Relaxed structures from a DFT study of interstitial H at the C core of the basal 90° Shockley partial in SiC (P63mc)

They can include metastable forms and reference structures, such as a clean host or a free molecule. Learned potentials proposed many of the starting structures, and made any amorphous part.

The defect in the dipole's cell (C448HSi448, charge +1), relaxed in r2SCAN:
897
Lattice="19.5527 -20.1928 -1.5565 17.7566 20.1928 1.5522 0 0 12.3107" pbc="T T T"
Si 8.985 -2.397 -0.173
C 8.895 -5.506 -0.06
C 17.575 -17.965 -0.018
Si 19.362 -17.338 -0.014
C 19.452 -15.448 -0.015
Si 15.936 -14.794 -0.014
Si 21.237 -14.818 -0.016
C 15.969 -12.905 -0.013
C 21.282 -12.919 -0.016
Si 14.205 -12.276 -0.012
Si 19.509 -12.285 -0.014
Si 24.852 -12.307 -0.021
C 14.205 -10.403 -0.012
C 19.521 -10.395 -0.012
C 24.865 -10.398 -0.015
Si 12.43 -9.793 -0.013
Si 17.742 -9.765 -0.011
Si 23.083 -9.753 -0.013
Si 28.433 -9.761 -0.016
C 12.414 -7.919 -0.017
C 17.722 -7.873 -0.009
C 23.077 -7.844 -0.01
C 28.442 -7.832 -0.009
Si 8.887 -7.357 -0.033
Si 14.174 -7.285 -0.01
Si 19.491 -7.24 -0.009
Si 24.858 -7.197 -0.009
Si 30.235 -7.206 -0.018
C 14.134 -5.408 -0.006
C 19.438 -5.35 -0.006
C 24.83 -5.286 -0.003
C 30.261 -5.289 -0.022
Si 10.652 -4.894 -0.014
Si 5.413 -4.81 -0.017
Si 15.879 -4.75 -0.004
Si 21.203 -4.705 -0.008
Si 32.081 -4.69 -0.013
Si 26.619 -4.618 0.031
C 10.661 -3.061 -0.002
C 5.497 -2.902 -0.011
C 15.779 -2.858 0.003
C 21.088 -2.81 -0.01
C 32.163 -2.784 -0.019
Si 3.78 -2.254 -0.001
Si 13.997 -2.257 0.007
Si 19.269 -2.197 -0.003
Si 24.642 -2.115 0.012
Si 30.374 -2.108 -0.03
C 13.79 -0.369 0.03
C 3.981 -0.34 0.035
C 19.057 -0.312 0
C 36.006 -0.303 -0.01
C 26.564 -2.684 0.091
Si 12.001 0.225 0.075
Si 27.168 0.537 0.371
H 7.019 0.124 1.075
Si 9.446 0.181 1.244
C 8.098 -3.038 1.381
Si 25.078 0.535 1.404
C 8.952 2.071 1.422
C 20.226 -17.978 1.527
Si 22.027 -17.354 1.533
C 22.116 -15.463 1.524
C 16.804 -15.432 1.524
Si 18.579 -14.805 1.523
Si 23.915 -14.845 1.52
C 13.325 -12.883 1.527
C 18.622 -12.911 1.524
C 23.952 -12.938 1.519
Si 16.854 -12.28 1.525
Si 22.176 -12.291 1.523
C 11.55 -10.412 1.527
C 16.86 -10.398 1.526
C 22.191 -10.393 1.525
C 27.539 -10.41 1.522
Si 9.774 -9.81 1.525
Si 15.085 -9.777 1.527
Si 20.408 -9.76 1.527
Si 25.761 -9.753 1.524
C 9.767 -7.944 1.513
C 15.065 -7.894 1.528
C 20.392 -7.861 1.53
C 25.763 -7.832 1.529
Si 11.534 -7.332 1.528
Si 16.826 -7.257 1.53
Si 22.168 -7.224 1.529
Si 27.549 -7.187 1.534
C 6.263 -5.45 1.518
C 11.516 -5.471 1.532
C 16.775 -5.372 1.534
C 22.12 -5.33 1.532
C 27.557 -5.268 1.546
Si 8.043 -4.887 1.464
Si 13.25 -4.793 1.533
Si 18.53 -4.726 1.533
Si 23.893 -4.675 1.534
Si 29.385 -4.656 1.532
C 2.892 -2.861 1.537
C 13.179 -2.901 1.546
C 18.415 -2.833 1.536
C 23.776 -2.781 1.536
C 29.455 -2.759 1.532
Si 6.409 -2.371 1.532
Si 11.412 -2.323 1.535
Si 16.615 -2.218 1.545
Si 21.94 -2.174 1.534
Si 33.115 -2.174 1.525
C 1.34 -0.314 1.545
C 21.693 -0.292 1.532
C 33.358 -0.281 1.498
Si 19.895 0.329 1.542
Si 35.155 0.337 1.521
Si 29.924 0.394 1.523
C 3.341 2.198 1.542
C 19.724 2.221 1.544
Si 5.156 2.807 1.549
Si 10.752 2.75 1.521
Si 16.155 2.821 1.548
Si 21.469 2.866 1.541
Si 31.854 2.894 1.541
C 5.244 4.697 1.531
C 10.682 4.652 1.533
C 16.067 4.712 1.544
C 21.395 4.751 1.546
C 31.919 4.779 1.541
Si 7.054 5.307 1.511
Si 12.469 5.313 1.541
Si 17.838 5.356 1.544
Si 28.424 5.457 1.547
C 7.076 7.226 1.526
C 12.441 7.223 1.541
C 17.797 7.251 1.544
C 23.118 7.284 1.548
C 28.425 7.322 1.543
Si 10.654 7.853 1.538
Si 16.013 7.87 1.543
Si 21.342 7.888 1.545
Si 26.65 7.915 1.548
C 10.657 9.77 1.541
C 16.007 9.765 1.544
C 21.329 9.768 1.543
C 26.644 9.777 1.539
Si 14.23 10.402 1.543
Si 19.559 10.397 1.543
Si 24.868 10.383 1.541
C 14.252 12.308 1.546
C 19.574 12.291 1.543
C 24.867 12.253 1.536
Si 16.04 12.929 1.545
Si 21.349 12.9 1.541
C 16.097 14.825 1.547
C 21.393 14.789 1.541
Si 17.891 15.449 1.547
Si 16.252 17.994 1.549
Si 27.661 -2.093 1.607
C 11.183 -0.43 1.602
C 16.394 -0.332 1.562
Si 3.13 0.317 1.574
Si 14.575 0.283 1.588
C 14.382 2.176 1.554
C 30.081 2.288 1.557
C 24.909 2.387 1.552
Si 26.66 2.991 1.602
C 26.663 4.847 1.573
Si 23.146 5.404 1.551
C 18.005 17.348 1.551
C 28.155 -0.24 1.736
C 6.898 -0.565 1.942
C 8.376 -0.576 2.58
Si 8.851 -2.397 2.938
Si 8.887 -7.346 3.05
C 8.887 -5.485 3.028
Si 24.683 -2.119 3.044
C 24.41 -0.237 3.001
C 30.818 -0.249 3.013
Si 32.559 0.361 3.049
Si 7.945 2.72 2.982
C 7.953 4.638 3.028
C 17.57 -17.963 3.061
Si 19.358 -17.337 3.063
C 19.449 -15.446 3.062
Si 15.946 -14.781 3.064
Si 21.235 -14.817 3.061
C 15.976 -12.897 3.065
C 21.28 -12.918 3.061
Si 14.207 -12.278 3.067
Si 19.508 -12.285 3.063
Si 24.854 -12.308 3.056
C 14.207 -10.405 3.067
C 19.52 -10.394 3.066
C 24.867 -10.398 3.062
Si 12.433 -9.798 3.066
Si 17.741 -9.766 3.067
Si 23.084 -9.754 3.064
Si 28.433 -9.759 3.064
C 12.421 -7.93 3.062
C 17.721 -7.874 3.069
C 23.077 -7.844 3.067
C 28.442 -7.831 3.073
Si 14.176 -7.287 3.066
Si 19.49 -7.241 3.069
Si 24.859 -7.198 3.068
Si 30.235 -7.206 3.075
C 14.137 -5.409 3.069
C 19.436 -5.352 3.072
C 24.833 -5.289 3.069
C 30.263 -5.29 3.083
Si 5.417 -4.815 3.067
Si 10.633 -4.848 3.057
Si 15.879 -4.748 3.074
Si 21.201 -4.707 3.071
Si 32.087 -4.697 3.073
Si 26.622 -4.62 3.075
C 10.604 -2.958 3.069
C 5.512 -2.926 3.072
C 15.776 -2.854 3.082
C 21.081 -2.815 3.072
C 32.183 -2.803 3.076
C 26.572 -2.688 3.078
Si 13.988 -2.252 3.092
Si 3.795 -2.246 3.075
Si 19.266 -2.199 3.076
Si 30.411 -2.112 3.068
C 13.706 -0.369 3.148
C 3.991 -0.344 3.092
C 19.047 -0.315 3.075
C 35.998 -0.301 3.071
Si 0.495 0.324 3.089
Si 17.25 0.311 3.089
Si 22.554 0.36 3.05
C 6.066 2.138 3.058
C 11.66 2.114 3.092
C 17.07 2.204 3.085
C 22.353 2.247 3.082
C 32.708 2.255 3.074
C 27.525 2.377 3.148
Si 13.456 2.781 3.093
Si 18.826 2.844 3.081
Si 24.07 2.93 3.102
Si 34.48 2.872 3.072
Si 29.274 2.998 3.092
C 13.376 4.679 3.082
C 18.74 4.731 3.082
C 24.029 4.802 3.101
C 29.298 4.851 3.082
Si 9.76 5.279 3.068
Si 15.158 5.335 3.083
Si 20.5 5.374 3.083
Si 25.781 5.445 3.107
Si 31.068 5.436 3.08
C 9.757 7.206 3.076
C 15.121 7.238 3.082
C 20.463 7.264 3.083
C 25.769 7.312 3.091
Si 7.978 7.864 3.069
Si 13.333 7.86 3.082
Si 18.683 7.879 3.082
Si 23.993 7.904 3.086
Si 29.309 7.917 3.082
C 13.332 9.766 3.082
C 18.673 9.767 3.082
C 23.984 9.772 3.08
Si 11.553 10.419 3.081
Si 16.899 10.399 3.082
Si 22.212 10.391 3.081
C 11.569 12.342 3.084
C 16.92 12.299 3.083
C 22.219 12.275 3.08
Si 18.701 12.918 3.083
Si 23.993 12.868 3.075
Si 13.367 12.95 3.083
C 18.756 14.811 3.084
C 13.412 14.851 3.084
Si 20.54 15.428 3.083
Si 15.221 15.467 3.085
C 15.328 17.366 3.085
Si 18.907 17.98 3.091
Si 11.834 0.214 3.202
Si 5.777 0.262 3.195
Si 27.873 0.564 3.442
Si 8.375 0.209 4.347
C 8.069 -3.016 4.515
Si 29.967 0.54 4.471
C 8.799 2.079 4.514
C 20.225 -17.976 4.598
Si 22.028 -17.353 4.6
C 22.115 -15.46 4.596
C 16.801 -15.434 4.602
Si 18.578 -14.806 4.602
Si 23.913 -14.841 4.591
C 13.322 -12.89 4.606
C 18.621 -12.911 4.603
C 23.951 -12.934 4.594
Si 16.854 -12.28 4.605
Si 22.175 -12.29 4.599
C 11.55 -10.412 4.605
C 16.86 -10.397 4.606
C 22.19 -10.392 4.603
C 27.539 -10.41 4.599
Si 9.774 -9.812 4.601
Si 15.084 -9.776 4.606
Si 20.408 -9.758 4.604
Si 25.761 -9.751 4.601
C 9.768 -7.948 4.588
C 15.064 -7.892 4.607
C 20.394 -7.859 4.607
C 25.761 -7.829 4.607
Si 11.533 -7.33 4.595
Si 16.826 -7.256 4.608
Si 22.17 -7.221 4.607
Si 27.545 -7.178 4.612
C 6.261 -5.46 4.599
C 11.515 -5.466 4.591
C 16.774 -5.372 4.612
C 22.127 -5.325 4.609
C 27.535 -5.244 4.625
Si 8.028 -4.878 4.566
Si 13.256 -4.803 4.609
Si 18.529 -4.726 4.612
Si 23.904 -4.668 4.607
Si 29.339 -4.605 4.608
C 2.897 -2.861 4.614
C 13.192 -2.922 4.622
C 18.414 -2.834 4.615
C 23.81 -2.766 4.599
C 29.337 -2.631 4.604
Si 11.429 -2.374 4.64
Si 6.391 -2.301 4.619
Si 16.616 -2.218 4.621
Si 21.951 -2.172 4.604
Si 33.126 -2.175 4.606
C 1.363 -0.315 4.631
C 16.409 -0.332 4.628
C 21.693 -0.292 4.581
C 33.358 -0.282 4.603
Si 14.602 0.285 4.648
Si 19.893 0.328 4.604
Si 35.153 0.338 4.612
Si 25.118 0.387 4.6
C 3.365 2.191 4.625
C 14.398 2.179 4.627
C 19.719 2.221 4.618
C 24.956 2.285 4.633
C 30.138 2.39 4.62
Si 10.689 2.686 4.606
Si 5.196 2.793 4.625
Si 16.163 2.825 4.624
Si 21.462 2.866 4.618
Si 31.888 2.937 4.615
C 10.655 4.618 4.613
C 5.253 4.691 4.611
C 16.071 4.714 4.621
C 21.392 4.752 4.622
C 26.661 4.834 4.649
C 31.939 4.808 4.617
Si 7.063 5.298 4.589
Si 12.454 5.296 4.619
Si 17.841 5.357 4.621
Si 23.14 5.417 4.628
Si 28.424 5.447 4.631
C 7.079 7.222 4.604
C 12.435 7.215 4.619
C 17.799 7.252 4.621
C 23.114 7.292 4.625
C 28.425 7.315 4.623
Si 10.653 7.855 4.615
Si 16.014 7.871 4.62
Si 21.339 7.891 4.622
Si 26.651 7.913 4.627
C 10.657 9.772 4.618
C 16.007 9.766 4.62
C 21.328 9.769 4.62
C 26.644 9.774 4.617
Si 14.23 10.404 4.62
Si 19.558 10.397 4.621
Si 24.869 10.384 4.618
C 14.252 12.311 4.622
C 19.573 12.29 4.621
C 24.869 12.256 4.613
Si 16.041 12.93 4.622
Si 21.349 12.899 4.619
C 16.097 14.826 4.623
C 21.394 14.786 4.619
Si 17.891 15.451 4.624
C 18.005 17.351 4.628
Si 16.251 17.994 4.626
Si 27.379 -2.064 4.673
C 6.612 -0.399 4.713
Si 3.179 0.301 4.657
Si 26.667 2.973 4.675
C 26.893 -0.233 4.799
C 11.031 -0.543 4.853
C 9.496 -0.561 5.559
Si 8.986 -2.394 5.989
C 17.574 -17.964 6.135
Si 19.36 -17.338 6.136
C 19.451 -15.447 6.139
Si 15.935 -14.794 6.141
Si 21.235 -14.816 6.135
C 15.969 -12.905 6.142
C 21.281 -12.917 6.138
Si 14.205 -12.276 6.143
Si 19.509 -12.284 6.14
Si 24.852 -12.303 6.132
C 14.205 -10.403 6.144
C 19.52 -10.394 6.143
C 24.865 -10.396 6.139
Si 12.43 -9.794 6.144
Si 17.742 -9.764 6.144
Si 23.083 -9.752 6.142
Si 28.433 -9.76 6.139
C 12.415 -7.92 6.141
C 17.722 -7.872 6.146
C 23.076 -7.843 6.146
C 28.442 -7.832 6.146
Si 8.887 -7.359 6.125
Si 14.174 -7.285 6.147
Si 19.491 -7.24 6.147
Si 24.858 -7.197 6.146
Si 30.235 -7.206 6.138
C 8.895 -5.509 6.101
C 19.438 -5.35 6.149
C 30.261 -5.289 6.134
Si 10.652 -4.895 6.144
Si 5.411 -4.815 6.136
Si 21.203 -4.705 6.147
Si 32.081 -4.69 6.142
C 5.494 -2.925 6.138
C 21.088 -2.81 6.146
C 32.163 -2.784 6.136
Si 30.373 -2.108 6.125
C 24.233 -0.261 6.104
C 36.009 -0.303 6.142
C 30.64 -0.217 6.077
Si 22.489 0.351 6.13
Si 32.491 0.371 6.121
C 11.69 2.118 6.149
Si 7.955 2.727 6.096
C 7.957 4.646 6.127
Si 9.761 5.285 6.146
Si 7.978 7.866 6.146
C 14.135 -5.408 6.152
C 24.83 -5.286 6.152
Si 15.879 -4.75 6.153
Si 26.619 -4.618 6.186
C 10.661 -3.063 6.158
C 15.779 -2.858 6.161
C 26.564 -2.684 6.246
Si 13.997 -2.256 6.166
Si 3.792 -2.239 6.16
Si 19.269 -2.197 6.152
Si 24.642 -2.115 6.168
C 13.79 -0.368 6.19
C 4.056 -0.343 6.216
C 19.057 -0.312 6.155
Si 12 0.225 6.238
Si 0.493 0.325 6.156
Si 17.245 0.311 6.17
C 6.096 2.145 6.178
C 17.068 2.204 6.165
C 22.344 2.247 6.153
C 32.695 2.256 6.152
C 27.513 2.354 6.227
Si 13.469 2.794 6.158
Si 18.826 2.841 6.161
Si 24.064 2.934 6.155
Si 29.266 2.947 6.174
Si 34.474 2.869 6.153
C 13.382 4.687 6.158
C 18.74 4.73 6.16
C 24.027 4.804 6.159
C 29.292 4.819 6.168
Si 15.161 5.339 6.158
Si 20.501 5.373 6.161
Si 25.781 5.442 6.181
Si 31.061 5.424 6.158
C 9.758 7.21 6.153
C 15.123 7.24 6.159
C 20.463 7.263 6.161
C 25.769 7.31 6.168
Si 13.335 7.86 6.156
Si 18.683 7.879 6.16
Si 23.993 7.903 6.163
Si 29.31 7.918 6.16
C 13.334 9.765 6.158
C 18.672 9.767 6.16
C 23.984 9.771 6.158
Si 11.556 10.414 6.158
Si 16.899 10.399 6.16
Si 22.212 10.39 6.158
C 11.575 12.331 6.162
C 16.92 12.299 6.161
C 22.218 12.272 6.157
Si 13.369 12.948 6.163
Si 18.7 12.919 6.16
Si 23.993 12.864 6.154
C 13.418 14.847 6.166
C 18.756 14.811 6.161
Si 20.541 15.431 6.161
Si 15.224 15.465 6.163
C 15.335 17.364 6.165
Si 18.914 17.98 6.168
Si 5.933 0.249 6.282
Si 27.168 0.537 6.526
Si 9.421 0.202 7.378
C 8.075 -3.031 7.529
Si 8.034 -4.883 7.619
Si 25.078 0.535 7.56
C 8.967 2.094 7.575
C 20.221 -17.977 7.678
Si 22.02 -17.349 7.67
C 22.113 -15.459 7.675
C 16.804 -15.432 7.679
Si 18.579 -14.805 7.677
Si 23.909 -14.835 7.664
C 13.325 -12.883 7.683
C 18.622 -12.911 7.679
C 23.95 -12.932 7.672
Si 16.854 -12.28 7.68
Si 22.174 -12.289 7.677
C 11.549 -10.412 7.683
C 16.86 -10.398 7.682
C 22.19 -10.392 7.68
C 27.539 -10.409 7.678
Si 9.774 -9.81 7.681
Si 15.085 -9.777 7.683
Si 20.407 -9.759 7.682
Si 25.76 -9.752 7.679
C 9.767 -7.944 7.671
C 15.065 -7.894 7.684
C 20.392 -7.861 7.685
C 25.762 -7.832 7.684
Si 11.533 -7.33 7.685
Si 16.826 -7.257 7.686
Si 22.168 -7.224 7.685
Si 27.549 -7.187 7.689
C 6.259 -5.456 7.673
C 11.514 -5.468 7.691
C 16.776 -5.372 7.69
C 22.12 -5.33 7.687
C 27.558 -5.268 7.702
Si 13.247 -4.79 7.69
Si 18.53 -4.726 7.689
Si 23.893 -4.675 7.689
Si 29.385 -4.656 7.687
C 2.887 -2.87 7.689
C 13.174 -2.899 7.704
C 18.416 -2.833 7.692
C 23.776 -2.781 7.691
C 29.455 -2.759 7.687
Si 6.378 -2.363 7.681
Si 11.405 -2.315 7.692
Si 16.616 -2.217 7.701
Si 21.94 -2.174 7.689
Si 33.115 -2.174 7.679
C 1.337 -0.315 7.696
C 16.395 -0.331 7.718
C 21.693 -0.292 7.687
C 33.357 -0.281 7.651
Si 3.137 0.307 7.701
Si 14.576 0.284 7.745
Si 19.895 0.329 7.698
Si 35.153 0.337 7.671
Si 29.923 0.394 7.678
C 3.345 2.199 7.694
C 14.383 2.177 7.71
C 19.724 2.221 7.699
C 30.081 2.288 7.712
C 24.909 2.387 7.707
Si 5.171 2.809 7.682
Si 10.756 2.759 7.676
Si 16.156 2.822 7.704
Si 21.469 2.866 7.696
Si 31.854 2.894 7.696
C 5.244 4.704 7.685
C 10.688 4.659 7.688
C 16.067 4.713 7.699
C 21.395 4.751 7.701
C 26.663 4.847 7.729
C 31.919 4.779 7.696
Si 7.054 5.314 7.662
Si 12.471 5.317 7.696
Si 17.839 5.356 7.699
Si 23.146 5.404 7.707
Si 28.424 5.457 7.703
C 7.076 7.231 7.682
C 12.443 7.226 7.697
C 17.798 7.252 7.699
C 23.118 7.284 7.703
C 28.425 7.322 7.698
Si 10.655 7.855 7.693
Si 16.013 7.87 7.699
Si 21.342 7.888 7.7
Si 26.65 7.914 7.704
C 10.658 9.772 7.697
C 16.007 9.765 7.699
C 21.329 9.767 7.698
C 26.644 9.776 7.695
Si 14.23 10.402 7.699
Si 19.558 10.396 7.698
Si 24.868 10.382 7.696
C 14.252 12.309 7.701
C 19.573 12.288 7.698
C 24.867 12.251 7.692
Si 16.04 12.929 7.7
Si 21.348 12.898 7.696
C 16.097 14.824 7.702
C 21.391 14.783 7.696
Si 17.891 15.449 7.701
C 18.006 17.347 7.704
Si 16.254 17.994 7.702
Si 27.661 -2.093 7.762
C 11.166 -0.423 7.764
Si 26.661 2.991 7.757
C 6.756 -0.525 7.907
C 28.155 -0.24 7.892
C 8.282 -0.528 8.641
Si 8.814 -2.362 9.07
Si 7.943 2.725 9.122
C 17.57 -17.964 9.216
Si 19.356 -17.337 9.216
C 19.449 -15.446 9.217
Si 15.946 -14.781 9.219
Si 21.234 -14.816 9.215
C 15.976 -12.897 9.221
C 21.28 -12.917 9.216
Si 14.207 -12.278 9.223
Si 19.508 -12.285 9.219
Si 24.853 -12.307 9.211
C 14.207 -10.405 9.223
C 19.52 -10.395 9.221
C 24.867 -10.399 9.218
Si 12.433 -9.798 9.221
Si 17.741 -9.766 9.222
Si 23.084 -9.754 9.22
Si 28.433 -9.76 9.219
C 12.421 -7.929 9.218
C 17.721 -7.874 9.224
C 23.077 -7.844 9.223
C 28.442 -7.832 9.229
Si 8.885 -7.343 9.204
Si 14.176 -7.286 9.221
Si 19.49 -7.241 9.224
Si 24.859 -7.198 9.223
Si 30.235 -7.206 9.23
C 8.881 -5.479 9.182
C 14.137 -5.408 9.224
C 19.437 -5.352 9.228
C 24.833 -5.289 9.225
C 30.263 -5.29 9.238
Si 5.408 -4.822 9.219
Si 10.623 -4.836 9.21
Si 15.878 -4.747 9.229
Si 21.201 -4.707 9.226
Si 32.087 -4.698 9.228
Si 26.622 -4.62 9.231
C 5.492 -2.939 9.225
C 10.578 -2.94 9.22
C 15.775 -2.854 9.237
C 21.082 -2.815 9.227
C 32.183 -2.803 9.231
C 26.572 -2.688 9.233
Si 3.779 -2.252 9.224
Si 13.987 -2.249 9.247
Si 19.267 -2.199 9.232
Si 24.683 -2.119 9.2
Si 30.411 -2.112 9.224
C 3.961 -0.346 9.245
C 19.048 -0.315 9.23
C 35.991 -0.302 9.222
C 24.41 -0.237 9.157
C 30.818 -0.25 9.168
Si 0.481 0.325 9.229
Si 5.751 0.252 9.247
Si 17.251 0.312 9.245
Si 22.554 0.36 9.205
Si 32.56 0.36 9.204
C 6.058 2.139 9.208
C 11.663 2.119 9.248
C 17.071 2.205 9.24
C 22.353 2.247 9.237
C 32.708 2.255 9.229
Si 13.457 2.783 9.249
Si 18.826 2.844 9.236
Si 34.479 2.872 9.227
Si 29.274 2.998 9.247
C 7.951 4.642 9.181
C 13.377 4.681 9.238
C 18.74 4.731 9.237
C 29.298 4.85 9.237
Si 9.76 5.281 9.221
Si 15.158 5.336 9.239
Si 20.5 5.374 9.238
Si 31.068 5.436 9.235
C 9.757 7.207 9.231
C 15.122 7.239 9.238
C 20.463 7.264 9.238
C 25.769 7.311 9.247
Si 7.978 7.865 9.224
Si 13.334 7.861 9.237
Si 18.683 7.878 9.237
Si 23.993 7.903 9.242
Si 29.309 7.917 9.238
C 13.332 9.767 9.238
C 18.672 9.766 9.237
C 23.983 9.771 9.236
Si 11.553 10.419 9.237
Si 16.899 10.399 9.237
Si 22.211 10.39 9.236
C 11.569 12.342 9.24
C 16.919 12.298 9.239
C 22.218 12.272 9.235
Si 18.699 12.917 9.238
Si 23.992 12.866 9.23
Si 13.366 12.95 9.238
C 18.754 14.809 9.239
C 13.412 14.851 9.239
Si 20.537 15.425 9.236
Si 15.221 15.466 9.239
C 15.328 17.365 9.239
Si 18.907 17.979 9.242
C 13.705 -0.367 9.303
C 27.525 2.377 9.303
Si 24.07 2.93 9.257
C 24.029 4.802 9.256
Si 25.781 5.444 9.263
Si 11.831 0.219 9.353
Si 27.873 0.564 9.598
Si 8.35 0.22 10.454
Si 29.968 0.54 10.626
Si 23.91 -14.84 10.75
C 9.768 -7.947 10.742
Si 11.532 -7.327 10.747
C 11.512 -5.461 10.742
Si 8.024 -4.87 10.717
C 8.056 -3 10.662
C 21.694 -0.292 10.736
C 8.79 2.079 10.658
Si 5.167 2.826 10.734
Si 7.063 5.299 10.74
C 20.223 -17.977 10.755
Si 22.02 -17.35 10.757
C 22.114 -15.461 10.752
C 16.802 -15.434 10.758
Si 18.579 -14.807 10.758
C 13.322 -12.89 10.761
C 18.622 -12.912 10.758
C 23.951 -12.936 10.75
Si 16.855 -12.28 10.76
Si 22.175 -12.29 10.755
C 11.55 -10.412 10.76
C 16.86 -10.397 10.762
C 22.191 -10.393 10.758
C 27.538 -10.411 10.755
Si 9.774 -9.811 10.755
Si 15.085 -9.776 10.761
Si 20.408 -9.759 10.76
Si 25.761 -9.752 10.757
C 15.064 -7.892 10.762
C 20.394 -7.859 10.763
C 25.761 -7.83 10.762
Si 16.826 -7.256 10.763
Si 22.171 -7.221 10.762
Si 27.545 -7.178 10.768
C 6.258 -5.455 10.755
C 16.775 -5.372 10.767
C 22.127 -5.325 10.764
C 27.535 -5.245 10.78
Si 13.253 -4.801 10.763
Si 18.529 -4.726 10.767
Si 23.904 -4.668 10.762
Si 29.339 -4.605 10.764
C 2.889 -2.864 10.768
C 13.186 -2.919 10.773
C 18.415 -2.834 10.77
C 23.81 -2.766 10.755
C 29.337 -2.631 10.759
Si 11.421 -2.368 10.788
Si 6.369 -2.314 10.757
Si 16.617 -2.218 10.775
Si 21.951 -2.172 10.759
Si 33.125 -2.175 10.762
Si 27.379 -2.064 10.829
C 6.577 -0.405 10.807
C 1.331 -0.317 10.779
C 16.41 -0.331 10.783
C 33.358 -0.282 10.759
Si 3.112 0.312 10.763
Si 14.603 0.286 10.801
Si 19.893 0.328 10.759
Si 35.152 0.338 10.767
Si 25.118 0.387 10.756
C 3.347 2.197 10.77
C 14.398 2.179 10.783
C 19.72 2.221 10.774
C 24.956 2.285 10.788
C 30.139 2.39 10.775
Si 10.691 2.686 10.758
Si 16.164 2.825 10.779
Si 21.462 2.866 10.774
Si 31.888 2.936 10.77
Si 26.667 2.973 10.831
C 10.652 4.617 10.767
C 5.247 4.705 10.761
C 16.072 4.714 10.777
C 21.392 4.752 10.777
C 26.661 4.833 10.804
C 31.939 4.808 10.772
Si 12.454 5.296 10.773
Si 17.841 5.357 10.776
Si 23.14 5.417 10.783
Si 28.424 5.447 10.786
C 7.079 7.221 10.76
C 12.434 7.214 10.774
C 17.799 7.252 10.776
C 23.114 7.292 10.78
C 28.425 7.315 10.779
Si 10.652 7.854 10.77
Si 16.014 7.87 10.776
Si 21.339 7.891 10.778
Si 26.65 7.913 10.782
C 10.657 9.771 10.774
C 16.007 9.766 10.776
C 21.327 9.769 10.776
C 26.643 9.774 10.773
Si 14.23 10.404 10.776
Si 19.557 10.396 10.776
Si 24.869 10.384 10.774
C 14.251 12.311 10.777
C 19.571 12.288 10.776
C 24.868 12.257 10.769
Si 16.04 12.929 10.777
Si 21.346 12.896 10.774
C 16.095 14.825 10.778
C 21.389 14.78 10.774
Si 17.889 15.449 10.777
C 18.002 17.349 10.781
Si 16.247 17.994 10.779
C 11.021 -0.537 11.003
C 26.893 -0.233 10.954
C 9.47 -0.56 11.696
Si 5.655 0.38 12.102
C 30.641 -0.217 12.233
Si 7.959 2.717 12.241
C 24.233 -0.261 12.26
Si 0.485 0.326 12.318
Si 17.245 0.311 12.325
Si 22.49 0.351 12.286
Si 32.492 0.371 12.277
C 11.687 2.116 12.303
C 6.057 2.161 12.313
C 17.068 2.204 12.321
C 22.345 2.246 12.308
C 32.696 2.256 12.308
Si 13.468 2.794 12.313
Si 18.826 2.841 12.316
Si 24.064 2.934 12.31
Si 29.266 2.947 12.33
Si 34.476 2.869 12.309
C 7.95 4.633 12.282
C 13.38 4.686 12.313
C 18.74 4.73 12.316
C 24.026 4.803 12.315
C 29.292 4.819 12.323
Si 9.759 5.28 12.302
Si 15.161 5.338 12.314
Si 20.501 5.373 12.317
Si 25.781 5.442 12.336
Si 31.061 5.424 12.313
C 9.756 7.206 12.308
C 15.123 7.24 12.314
C 20.463 7.263 12.317
C 25.768 7.31 12.323
Si 7.977 7.864 12.302
Si 13.334 7.859 12.312
Si 18.683 7.878 12.316
Si 23.993 7.903 12.319
Si 29.309 7.918 12.315
C 13.333 9.764 12.313
C 18.672 9.767 12.316
C 23.983 9.772 12.313
Si 11.555 10.414 12.314
Si 16.898 10.399 12.315
Si 22.212 10.39 12.314
C 11.575 12.331 12.318
C 16.919 12.299 12.316
C 22.218 12.273 12.313
Si 13.369 12.948 12.318
Si 18.699 12.918 12.315
Si 23.992 12.866 12.31
C 13.418 14.847 12.321
C 18.753 14.811 12.317
Si 20.537 15.426 12.314
Si 15.224 15.465 12.319
C 15.335 17.364 12.321
Si 18.903 17.975 12.322
C 27.513 2.354 12.382
